Relaxed point defects in Cu7Al6Rh (R3m)

Each is one defect in a periodic cell, named by the atoms that it adds and removes. Nearby atoms may have rearranged, and its site needn't be the most stable one. Unless it was free, the lattice is the bulk crystal's, which may come from another functional.

One Cu vacancy (Al42Cu48Rh7), relaxed in r2SCAN:
97
Lattice="10.3867 -3.5981 0 -8.3094 -7.1961 0 6.232 5.9968 -11.9264" pbc="T T T"
Cu -2.084 -1.211 -11.902
Cu 6.223 -1.195 -11.898
Cu 8.313 2.409 -11.91
Cu 0.005 -2.389 -11.056
Cu 4.139 -2.406 -11.069
Cu 8.312 -2.393 -11.088
Cu 2.075 1.18 -11.063
Cu 6.223 1.214 -11.086
Cu 10.385 1.194 -11.078
Cu 14.544 1.203 -11.021
Al 2.074 -3.608 -10.294
Al 6.236 -3.592 -10.313
Al -0.009 0.007 -10.291
Al 4.164 -0.002 -10.299
Al 8.301 0.006 -10.315
Al 12.467 -0.002 -10.347
Al 6.232 3.601 -10.304
Cu 4.166 -4.794 -9.382
Cu 8.315 -4.802 -9.361
Cu 2.078 -1.199 -9.402
Cu 6.245 -1.206 -9.368
Cu 10.393 -1.173 -9.401
Cu 4.141 2.402 -9.376
Cu 8.296 2.398 -9.375
Al 6.234 -5.997 -8.474
Al 0.02 -2.413 -8.524
Al 4.156 -2.381 -8.533
Al 8.321 -2.399 -8.542
Al 2.051 1.188 -8.533
Al 6.221 1.198 -8.54
Al 10.387 1.206 -8.541
Cu 8.305 -0.001 -7.751
Cu 12.464 -0.007 -7.75
Cu -2.073 -3.601 -7.727
Cu 2.129 -3.622 -7.714
Cu 6.233 -3.593 -7.735
Cu -0.045 -0.043 -7.71
Cu 4.141 0.048 -7.722
Al 4.245 -4.855 -6.78
Al 0.015 -4.798 -6.808
Al 8.22 -4.849 -6.767
Al 2.079 -1.204 -6.814
Al 6.224 -1.189 -6.806
Al 10.385 -1.212 -6.821
Al 4.157 2.496 -6.777
Cu 2.1 -6 -5.975
Cu -0.024 -2.383 -5.964
Cu 4.155 -2.435 -5.968
Cu 8.301 -2.414 -5.975
Cu 2.105 1.208 -5.969
Cu 6.225 1.221 -5.972
Al 4.227 -7.158 -5.136
Al 6.233 -3.678 -5.128
Al -2.148 -3.555 -5.123
Al 2.055 -3.597 -5.1
Al 0.013 0.015 -5.098
Al 4.164 -0.024 -5.106
Al 8.309 0 -5.101
Rh -0.035 -4.786 -4.27
Rh 2.077 -1.2 -4.259
Rh 6.24 -1.235 -4.267
Rh 10.416 -1.178 -4.281
Rh -4.153 -4.84 -4.238
Rh 4.12 -4.781 -4.242
Rh 8.341 -4.773 -4.228
Al 6.232 -5.996 -3.521
Al -2.072 -6.015 -3.384
Al 2.057 -5.994 -3.391
Al 0.001 -2.403 -3.376
Al 4.157 -2.396 -3.378
Al 8.325 -2.382 -3.387
Al 2.071 1.198 -3.379
Cu 4.178 -7.176 -2.559
Cu 0 -7.198 -2.5
Cu -2.107 -3.588 -2.541
Cu 2.077 -3.603 -2.516
Cu 6.238 -3.624 -2.546
Cu -0.004 -0.002 -2.509
Cu 4.154 0.003 -2.53
Al 2.1 -8.378 -1.659
Al -0.02 -4.792 -1.653
Al -4.163 -4.805 -1.632
Al 4.148 -4.796 -1.642
Al 8.315 -4.793 -1.611
Al 2.083 -1.205 -1.633
Al 6.234 -1.212 -1.644
Cu 6.225 -5.991 -0.902
Cu -6.245 -6.009 -0.821
Cu -2.077 -5.998 -0.83
Cu 2.06 -5.986 -0.839
Cu 0.008 -2.406 -0.829
Cu 4.165 -2.404 -0.823
Cu 8.337 -2.374 -0.842
Cu -4.157 -7.2 -0.009
Cu 4.164 -7.194 -0.02
Cu -2.097 -3.581 -0.002
Cu 6.253 -3.605 -0.007
